Relaxed surfaces of SrTiN2 (P4/nmm)

Miller indices refer to the conventional cell with roughly a = 3.9 Å, c = 7.7 Å. A slab's termination, or an adsorbate's site, needn't be the most stable one. Unless it was free, the lattice is the bulk crystal's, which may come from another functional.

A (001) slab with C added as an adsorbate (CN8Sr4Ti4, net moment 2 μB), relaxed in RPBE with the first 10 atoms held:
17
Lattice="3.9256 3.9256 0 -3.9256 3.9256 0 0 0 20.7061" pbc="T T F"
Sr 0.981 0.981 6.453
Sr 0.981 4.907 6.453
N -0.981 2.944 6.587
N 2.944 2.944 6.587
Ti -0.981 2.944 8.421
Ti 2.944 2.944 8.421
N -0.981 0.981 9.103
N -2.944 2.944 9.103
N 0.981 2.944 9.103
N -0.981 4.907 9.103
Ti 0.982 0.982 9.726
Ti 0.982 4.907 9.816
N 0.982 0.982 11.678
N 0.982 4.907 11.653
Sr -0.981 2.945 12.023
Sr 2.945 2.946 12.024
C 0.982 0.983 12.962
